Relaxed structures: F-43m ZnTe(100) on R-3m BaNiF6(11-20)

6 cells of ZnTe(100) on 4 of BaNiF6(11-20), with [011] along [2-201]; the film is strained by +5.0% and −0.8% in the plane and −2.2% along its normal. The learned potential PET-MAD placed the film on the substrate, for up to three pairs of terminations. DFT then relaxed up to 6 Å on each side of the interface, with the rest of the substrate held and the rest of the film rigid, and the same atoms of each slab alone.

The interface (20 Ba, 120 F, 20 Ni, 36 Te and 36 Zn atoms), relaxed in r2SCAN+rVV10:
232
Lattice="-6.2192 6.0555 0 -6.6694 -12.111 0 0 0 48" pbc="T T F"
F -6.132 -9.698 6.592
F -8.686 -8.44 6.567
F -7.574 -3.642 6.592
F -2.797 -3.642 6.592
F -10.128 -2.385 6.567
F -5.351 -2.385 6.567
F -4.24 2.413 6.592
F -6.794 3.671 6.567
Ni -9.78 -9.077 7.792
Ni -5.003 -9.076 7.792
F -10.556 -7.467 7.793
F -5.779 -7.467 7.793
F -10.444 -4.63 7.756
F -5.667 -4.63 7.756
Ni -6.445 -3.021 7.792
Ni -1.668 -3.021 7.792
F -7.221 -1.412 7.793
F -2.444 -1.412 7.793
F -7.109 1.426 7.756
F -2.332 1.426 7.756
Ba -6.67 -12.103 7.938
Ba -8.112 -6.047 7.938
Ba -3.335 -6.047 7.938
Ba -4.777 0.008 7.938
F -6.106 -9.684 9.079
F -8.641 -8.484 9.056
F -7.548 -3.629 9.079
F -2.771 -3.629 9.079
F -10.083 -2.429 9.056
F -5.306 -2.429 9.056
F -4.214 2.427 9.079
F -6.748 3.627 9.056
F -11.635 -6.63 10.289
F -6.858 -6.63 10.289
F -9.38 -5.462 10.281
F -4.604 -5.462 10.281
F -8.301 -0.574 10.289
F -3.524 -0.574 10.289
F -6.046 0.594 10.281
F -1.269 0.594 10.281
Ba -7.392 -9.08 11.489
F -9.757 -7.664 11.509
F -4.98 -7.664 11.509
Ni -10.502 -6.051 11.53
Ni -5.725 -6.051 11.53
F -11.246 -4.439 11.527
F -6.469 -4.439 11.527
Ba -8.835 -3.025 11.489
Ba -4.058 -3.025 11.489
F -6.422 -1.608 11.509
F -1.645 -1.608 11.509
Ni -7.167 0.004 11.53
Ni -2.39 0.004 11.53
F -7.911 1.617 11.527
F -3.134 1.617 11.527
Ba -5.5 3.031 11.489
F -11.637 -6.639 12.765
F -6.86 -6.639 12.765
F -9.363 -5.472 12.765
F -4.586 -5.472 12.765
F -8.303 -0.583 12.765
F -3.526 -0.583 12.765
F -6.028 0.583 12.765
F -1.251 0.583 12.765
F -6.139 -9.666 13.912
F -8.642 -8.5 13.912
F -7.582 -3.611 13.912
F -2.805 -3.611 13.912
F -10.084 -2.445 13.912
F -5.307 -2.445 13.912
F -4.247 2.445 13.912
F -6.749 3.611 13.912
Ni -5.002 -9.083 15.15
F -10.52 -7.466 15.15
F -5.743 -7.466 15.15
Ba -8.112 -6.056 15.15
Ba -3.335 -6.056 15.15
F -10.48 -4.645 15.15
F -5.703 -4.645 15.15
Ni -6.444 -3.028 15.15
Ni -1.667 -3.028 15.15
F -7.186 -1.41 15.15
F -2.409 -1.41 15.15
Ba -4.777 0 15.15
Ba 0 0 15.15
F -7.145 1.41 15.15
F -2.368 1.41 15.15
Ni -3.11 3.028 15.15
F -6.139 -9.666 16.389
F -8.642 -8.5 16.389
F -7.582 -3.611 16.389
F -2.805 -3.611 16.389
F -10.084 -2.445 16.389
F -5.307 -2.445 16.389
F -4.247 2.445 16.389
F -6.749 3.611 16.389
F -11.637 -6.639 17.536
F -6.86 -6.639 17.536
F -9.363 -5.472 17.536
F -4.586 -5.472 17.536
F -8.303 -0.583 17.536
F -3.526 -0.583 17.536
F -6.028 0.583 17.536
F -1.251 0.583 17.536
Ba -7.39 -9.089 18.79
F -9.749 -7.659 18.795
F -4.963 -7.679 18.784
Ni -10.506 -6.05 18.77
Ni -5.715 -6.065 18.77
F -6.473 -4.457 18.802
F -11.259 -4.437 18.791
Ba -8.833 -3.026 18.792
Ba -4.057 -3.024 18.768
F -6.417 -1.621 18.757
F -1.64 -1.604 18.792
Ni -7.161 -0.01 18.773
Ni -2.391 0.005 18.773
F -7.912 1.599 18.8
F -3.136 1.616 18.765
Ba -5.496 3.019 18.769
F -6.829 -6.677 20.037
F -11.645 -6.647 20.007
F -4.572 -5.473 20.005
F -9.39 -5.444 20.036
F -8.278 -0.627 20.034
F -3.522 -0.591 20.021
F -6.025 0.581 20.019
F -1.269 0.617 20.033
F -2.848 -3.621 21.206
F -5.362 -2.367 21.184
F -4.201 2.364 21.194
F -6.713 3.623 21.197
F -8.627 -8.51 21.273
F -7.602 -3.608 21.279
F -6.146 -9.688 21.464
F -10.076 -2.422 21.453
Ba -8.109 -6.061 22.235
Ba -12.864 -6.058 22.261
Ba -3.352 -6.059 22.26
Ba -4.774 -0.005 22.293
F -5.643 -4.681 22.434
Ni -7.884 3.024 22.426
F -10.576 -7.44 22.45
Ni -6.412 -3.048 22.491
F -2.406 -1.386 22.506
F -7.142 1.379 22.489
Ni -3.136 3.037 22.494
F -7.245 -1.442 22.674
F -2.304 1.43 22.662
F -5.788 -7.491 22.813
F -10.425 -4.628 22.799
Ni -11.215 -3.031 22.768
F -5.243 -2.47 23.682
F -4.294 2.453 23.694
F -8.688 -8.297 23.811
F -7.516 -3.83 23.815
F -2.724 -3.614 23.805
F -6.814 3.602 23.797
F -6.254 -9.876 24.08
F -9.953 -2.252 24.072
Zn -7.727 -9.233 25.227
Zn -8.474 -2.883 25.225
Zn -7.872 3.023 25.452
Te -6.589 -1.425 26.327
Te -2.938 1.418 26.331
Te -6.382 -7.378 26.462
Te -9.815 -4.74 26.463
Te -3.439 -4.606 26.517
Te -6.087 4.599 26.513
Zn -5.014 -2.933 27.811
Zn -4.513 2.928 27.812
Zn -8.097 -6.058 27.923
Zn -11.208 -3.031 27.878
Zn -7.97 0.025 27.969
Zn -1.553 -0.035 27.968
Te -6.606 -10.59 29.426
Te -9.717 -7.593 29.412
Te -6.477 -4.524 29.412
Te -9.589 -1.528 29.426
Te -3.251 -1.545 29.377
Te -6.275 1.538 29.377
Zn -8.173 -9.088 30.889
Zn -11.283 -6.06 30.889
Zn -4.913 -6.06 30.889
Zn -8.023 -3.032 30.889
Zn -4.763 -0.004 30.889
Zn -7.873 3.023 30.889
Te -6.542 -7.573 32.353
Te -9.652 -4.545 32.353
Te -3.283 -4.545 32.353
Te -6.392 -1.517 32.353
Te -3.133 1.51 32.353
Te -6.242 4.538 32.353
Zn -8.098 -6.06 33.864
Zn -11.207 -3.032 33.864
Zn -4.838 -3.032 33.864
Zn -7.948 -0.004 33.864
Zn -1.579 -0.004 33.864
Zn -4.688 3.023 33.864
Te -6.617 -10.601 35.327
Te -9.727 -7.573 35.327
Te -6.467 -4.545 35.327
Te -9.577 -1.517 35.327
Te -3.208 -1.517 35.327
Te -6.317 1.51 35.327
Zn -8.173 -9.088 36.839
Zn -11.283 -6.06 36.839
Zn -4.913 -6.06 36.839
Zn -8.023 -3.032 36.839
Zn -4.763 -0.004 36.839
Zn -7.873 3.023 36.839
Te -6.534 -7.561 38.302
Te -9.661 -4.557 38.3
Te -3.292 -4.557 38.3
Te -6.384 -1.505 38.302
Te -3.142 1.498 38.3
Te -6.234 4.55 38.302
Zn -8.1 -6.059 39.836
Zn -11.206 -3.031 39.828
Zn -4.837 -3.031 39.828
Zn -7.95 -0.003 39.836
Zn -1.58 -0.003 39.836
Zn -4.687 3.025 39.828
Te -6.801 -10.4 41.365
Te -9.548 -7.767 41.37
Zn -11.286 -6.057 41.415
Zn -4.917 -6.057 41.415
Te -6.651 -4.345 41.365
Te -9.398 -1.712 41.37
Te -3.029 -1.712 41.37
Zn -4.767 -0.002 41.415
Te -6.501 1.711 41.365

The strained slab of F-43m ZnTe(100) alone (36 Te and 36 Zn atoms), relaxed in r2SCAN+rVV10:
72
Lattice="-6.2192 6.0555 0 -6.6694 -12.111 0 0 0 28.8" pbc="T T F"
Zn -8.173 -9.077 6.836
Zn -8.022 -3.02 6.837
Zn -7.874 3.034 6.839
Te -6.382 -7.407 6.865
Te -9.803 -4.701 6.865
Te -3.436 -4.703 6.866
Te -6.231 -1.35 6.865
Te -3.285 1.355 6.866
Te -6.084 4.704 6.865
Zn -8.095 -6.057 8.449
Zn -11.207 -3.029 8.442
Zn -4.837 -3.029 8.442
Zn -7.945 -0.001 8.449
Zn -1.575 0 8.45
Zn -4.688 3.026 8.442
Te -6.62 -10.59 9.929
Te -9.719 -7.581 9.928
Te -6.47 -4.535 9.929
Te -9.57 -1.525 9.927
Te -3.2 -1.525 9.928
Te -6.319 1.52 9.93
Zn -8.171 -9.087 11.439
Zn -11.281 -6.06 11.439
Zn -4.912 -6.06 11.439
Zn -8.021 -3.032 11.439
Zn -4.761 -0.004 11.439
Zn -7.871 3.024 11.439
Te -6.541 -7.573 12.902
Te -9.65 -4.545 12.902
Te -3.281 -4.545 12.902
Te -6.391 -1.517 12.902
Te -3.131 1.511 12.902
Te -6.24 4.538 12.902
Zn -8.096 -6.06 14.413
Zn -11.206 -3.032 14.413
Zn -4.837 -3.032 14.413
Zn -7.946 -0.004 14.413
Zn -1.577 -0.004 14.413
Zn -4.686 3.024 14.413
Te -6.616 -10.6 15.876
Te -9.725 -7.573 15.876
Te -6.466 -4.545 15.876
Te -9.575 -1.517 15.876
Te -3.206 -1.517 15.876
Te -6.316 1.511 15.876
Zn -8.171 -9.087 17.388
Zn -11.281 -6.06 17.388
Zn -4.912 -6.06 17.388
Zn -8.021 -3.032 17.388
Zn -4.761 -0.004 17.388
Zn -7.871 3.024 17.388
Te -9.659 -4.557 18.849
Te -3.29 -4.557 18.849
Te -3.14 1.499 18.849
Te -6.532 -7.56 18.851
Te -6.382 -1.505 18.851
Te -6.232 4.551 18.851
Zn -8.098 -6.059 20.385
Zn -11.204 -3.031 20.377
Zn -4.835 -3.031 20.377
Zn -7.948 -0.003 20.385
Zn -1.579 -0.003 20.385
Zn -4.685 3.025 20.377
Te -6.799 -10.4 21.914
Te -9.547 -7.767 21.919
Te -6.649 -4.345 21.914
Te -9.397 -1.712 21.919
Te -3.027 -1.712 21.919
Te -6.499 1.711 21.914
Zn -11.284 -6.057 21.964
Zn -4.915 -6.057 21.964
Zn -4.765 -0.002 21.964

The interface (20 Ba, 120 F, 20 Ni, 36 Te and 36 Zn atoms), relaxed in r2SCAN+rVV10:
232
Lattice="-6.2192 6.0555 0 -6.6694 -12.111 0 0 0 50.4" pbc="T T F"
F -6.132 -9.698 6.649
F -8.686 -8.44 6.625
F -7.574 -3.642 6.649
F -2.797 -3.642 6.649
F -10.128 -2.385 6.625
F -5.351 -2.385 6.625
F -4.24 2.413 6.649
F -6.794 3.671 6.625
Ni -9.78 -9.077 7.85
Ni -5.003 -9.076 7.85
F -10.444 -4.63 7.814
F -5.667 -4.63 7.814
Ni -6.445 -3.021 7.85
Ni -1.668 -3.021 7.85
F -7.109 1.426 7.814
F -2.332 1.426 7.814
F -10.556 -7.467 7.85
F -5.779 -7.467 7.85
F -7.221 -1.412 7.85
F -2.444 -1.412 7.85
Ba -6.67 -12.103 7.996
Ba -8.112 -6.047 7.996
Ba -3.335 -6.047 7.996
Ba -4.777 0.008 7.996
F -6.106 -9.684 9.137
F -8.641 -8.484 9.114
F -7.548 -3.629 9.137
F -2.771 -3.629 9.137
F -10.083 -2.429 9.114
F -5.306 -2.429 9.114
F -4.214 2.427 9.137
F -6.748 3.627 9.114
F -11.635 -6.63 10.347
F -6.858 -6.63 10.347
F -9.38 -5.462 10.339
F -4.604 -5.462 10.339
F -8.301 -0.574 10.347
F -3.524 -0.574 10.347
F -6.046 0.594 10.339
F -1.269 0.594 10.339
Ba -7.392 -9.08 11.546
Ba -8.835 -3.025 11.546
Ba -4.058 -3.025 11.546
Ba -5.5 3.031 11.546
F -9.757 -7.664 11.566
F -4.98 -7.664 11.566
Ni -10.502 -6.051 11.588
Ni -5.725 -6.051 11.588
F -11.246 -4.439 11.585
F -6.469 -4.439 11.585
F -6.422 -1.608 11.566
F -1.645 -1.608 11.566
Ni -7.167 0.004 11.588
Ni -2.39 0.004 11.588
F -7.911 1.617 11.585
F -3.134 1.617 11.585
F -11.637 -6.639 12.823
F -6.86 -6.639 12.823
F -9.363 -5.472 12.823
F -4.586 -5.472 12.823
F -8.303 -0.583 12.823
F -3.526 -0.583 12.823
F -6.028 0.583 12.823
F -1.251 0.583 12.823
F -6.139 -9.666 13.97
F -8.642 -8.5 13.97
F -7.582 -3.611 13.97
F -2.805 -3.611 13.97
F -10.084 -2.445 13.97
F -5.307 -2.445 13.97
F -4.247 2.445 13.97
F -6.749 3.611 13.97
Ni -5.002 -9.083 15.208
F -10.52 -7.466 15.208
F -5.743 -7.466 15.208
Ba -8.112 -6.056 15.208
Ba -3.335 -6.056 15.208
F -10.48 -4.645 15.208
F -5.703 -4.645 15.208
Ni -6.444 -3.028 15.208
Ni -1.667 -3.028 15.208
F -7.186 -1.41 15.208
F -2.409 -1.41 15.208
Ba -4.777 0 15.208
Ba 0 0 15.208
F -7.145 1.41 15.208
F -2.368 1.41 15.208
Ni -3.11 3.028 15.208
F -6.139 -9.666 16.446
F -8.642 -8.5 16.446
F -7.582 -3.611 16.446
F -2.805 -3.611 16.446
F -10.084 -2.445 16.446
F -5.307 -2.445 16.446
F -4.247 2.445 16.446
F -6.749 3.611 16.446
F -11.637 -6.639 17.594
F -6.86 -6.639 17.594
F -9.363 -5.472 17.594
F -4.586 -5.472 17.594
F -8.303 -0.583 17.594
F -3.526 -0.583 17.594
F -6.028 0.583 17.594
F -1.251 0.583 17.594
F -9.747 -7.67 18.816
F -4.964 -7.666 18.83
Ni -10.495 -6.061 18.824
Ni -5.722 -6.058 18.819
F -6.481 -4.45 18.837
F -6.42 -1.611 18.847
F -1.649 -1.617 18.836
Ni -7.169 0.002 18.824
Ni -2.388 -0.002 18.825
F -7.917 1.611 18.821
F -3.127 1.614 18.841
Ba -5.498 3.026 18.839
Ba -7.378 -9.096 18.851
F -11.245 -4.448 18.851
Ba -8.833 -3.029 18.861
Ba -4.068 -3.018 18.851
F -11.612 -6.661 20.077
F -6.838 -6.665 20.07
F -9.361 -5.47 20.068
F -4.604 -5.454 20.069
F -8.301 -0.591 20.07
F -3.528 -0.582 20.066
F -6.049 0.599 20.076
F -1.245 0.576 20.064
F -8.704 -8.488 21.231
F -2.754 -3.624 21.235
F -7.538 -3.621 21.334
F -10.138 -2.434 21.33
F -4.277 2.436 21.302
F -6.732 3.619 21.293
F -6.144 -9.694 21.376
F -5.313 -2.417 21.371
Ba -12.85 -6.057 22.35
Ba -3.384 -6.068 22.301
Ba -8.063 -6.05 22.298
Ba -4.816 -0.005 22.353
Ni -1.683 -3.003 22.522
F -2.443 -1.393 22.466
F -2.338 1.387 22.456
Ni -3.097 2.997 22.524
F -10.531 -7.498 22.613
F -10.408 -4.642 22.608
Ni -11.213 -3.043 22.636
Ni -6.455 -3.019 22.636
F -7.261 -1.42 22.621
F -7.138 1.436 22.599
F -5.803 -7.497 22.673
F -5.645 -4.621 22.657
F -8.585 -8.542 23.7
F -2.857 -3.58 23.704
F -7.564 -3.698 23.84
F -10.096 -2.374 23.836
F -4.155 2.346 23.791
F -6.836 3.699 23.784
F -6.047 -9.777 23.89
F -5.395 -2.348 23.887
Te -2.363 0.008 25.452
Te -9.385 -6.349 25.569
Te -8.229 0.298 25.561
Zn -7.773 -7.162 27.283
Zn -3.605 -4.93 27.284
Zn -10.123 -4.802 27.348
Zn -1.223 -1.176 27.318
Zn -3.494 1.202 27.317
Zn -7.481 -1.233 27.35
Te -5.691 -6.046 28.529
Te -8.947 -9.054 28.734
Te -12.122 -6.028 28.653
Te -8.802 -3.019 28.718
Te -2.438 -3.036 28.733
Te -5.484 -0.006 28.653
Zn -7.394 -10.585 30.208
Zn -10.563 -7.539 30.174
Zn -4.189 -7.536 30.177
Zn -7.196 -4.558 30.177
Zn -3.993 -1.507 30.207
Zn -7.043 1.503 30.175
Te -5.768 -9.074 31.651
Te -8.878 -6.046 31.651
Te -5.618 -3.018 31.651
Te -8.728 0.009 31.651
Te -2.358 0.009 31.651
Te -5.468 3.037 31.651
Zn -7.324 -7.561 33.162
Zn -10.433 -4.533 33.162
Zn -4.064 -4.533 33.162
Zn -7.174 -1.505 33.162
Zn -3.914 1.522 33.162
Zn -7.024 4.55 33.162
Te -8.953 -9.074 34.625
Te -12.062 -6.046 34.625
Te -5.693 -6.046 34.625
Te -8.803 -3.018 34.625
Te -2.433 -3.018 34.625
Te -5.543 0.009 34.625
Zn -7.399 -10.589 36.137
Zn -10.508 -7.561 36.137
Zn -7.249 -4.533 36.137
Zn -10.358 -1.505 36.137
Zn -3.989 -1.505 36.137
Zn -7.099 1.522 36.137
Te -5.768 -9.074 37.6
Te -8.878 -6.046 37.6
Te -5.618 -3.018 37.6
Te -8.728 0.009 37.6
Te -2.358 0.009 37.6
Te -5.468 3.037 37.6
Zn -7.346 -7.549 39.105
Zn -10.412 -4.545 39.105
Zn -4.042 -4.545 39.105
Zn -7.196 -1.494 39.105
Zn -0.827 -1.494 39.105
Zn -3.892 1.51 39.105
Te -8.955 -9.074 40.611
Te -12.063 -6.045 40.562
Te -5.694 -6.045 40.562
Te -8.805 -3.018 40.611
Te -2.436 -3.018 40.611
Te -5.544 0.01 40.562
Zn -6.952 -10.156 41.949
Zn -6.801 -4.101 41.949
Zn -6.651 1.954 41.949
Zn -4.582 -7.987 41.955
Zn -4.432 -1.931 41.955
Zn -4.282 4.124 41.955
Te -5.773 -9.069 43.857
Te -5.623 -3.013 43.857
Te -5.473 3.042 43.857

The strained slab of F-43m ZnTe(100) alone (36 Te and 36 Zn atoms), relaxed in r2SCAN+rVV10:
72
Lattice="-6.2192 6.0555 0 -6.6694 -12.111 0 0 0 32" pbc="T T F"
Te -8.887 -6.051 6.77
Te -8.736 0.005 6.769
Te -2.366 0.007 6.77
Zn -7.736 -7.145 8.684
Zn -10.021 -4.938 8.683
Zn -3.652 -4.938 8.682
Zn -7.586 -1.089 8.683
Zn -1.216 -1.088 8.684
Zn -3.502 1.118 8.683
Te -12.064 -6.043 9.998
Te -5.694 -6.043 9.998
Te -5.545 0.013 9.998
Te -8.953 -9.072 10.055
Te -8.802 -3.016 10.055
Te -2.434 -3.016 10.054
Zn -7.375 -10.581 11.554
Zn -10.534 -7.566 11.552
Zn -7.225 -4.526 11.553
Zn -10.384 -1.51 11.552
Zn -4.015 -1.51 11.552
Zn -7.076 1.53 11.553
Te -5.769 -9.075 13.012
Te -8.878 -6.047 13.012
Te -5.619 -3.019 13.012
Te -8.728 0.009 13.012
Te -2.359 0.009 13.012
Te -5.469 3.037 13.012
Zn -7.324 -7.561 14.523
Zn -10.434 -4.534 14.523
Zn -4.065 -4.534 14.523
Zn -7.174 -1.506 14.523
Zn -3.914 1.522 14.523
Zn -7.024 4.55 14.523
Te -8.953 -9.075 15.986
Te -12.063 -6.047 15.986
Te -5.694 -6.047 15.986
Te -8.803 -3.019 15.986
Te -2.434 -3.019 15.986
Te -5.544 0.009 15.986
Zn -7.399 -10.589 17.498
Zn -10.509 -7.561 17.498
Zn -7.249 -4.534 17.498
Zn -10.359 -1.506 17.498
Zn -3.99 -1.506 17.498
Zn -7.099 1.522 17.498
Te -5.769 -9.075 18.961
Te -8.878 -6.047 18.961
Te -5.619 -3.019 18.961
Te -8.728 0.009 18.961
Te -2.359 0.009 18.961
Te -5.469 3.037 18.961
Zn -7.347 -7.55 20.466
Zn -10.412 -4.546 20.466
Zn -4.043 -4.546 20.466
Zn -7.197 -1.495 20.466
Zn -0.828 -1.494 20.466
Zn -3.893 1.51 20.466
Te -12.064 -6.046 21.923
Te -5.694 -6.046 21.923
Te -5.544 0.01 21.923
Te -8.956 -9.075 21.972
Te -8.806 -3.019 21.972
Te -2.436 -3.019 21.972
Zn -6.952 -10.157 23.31
Zn -4.583 -7.987 23.316
Zn -6.802 -4.102 23.31
Zn -4.433 -1.932 23.316
Zn -6.652 1.954 23.31
Zn -4.283 4.123 23.316
Te -5.774 -9.07 25.218
Te -5.624 -3.014 25.218
Te -5.473 3.041 25.218
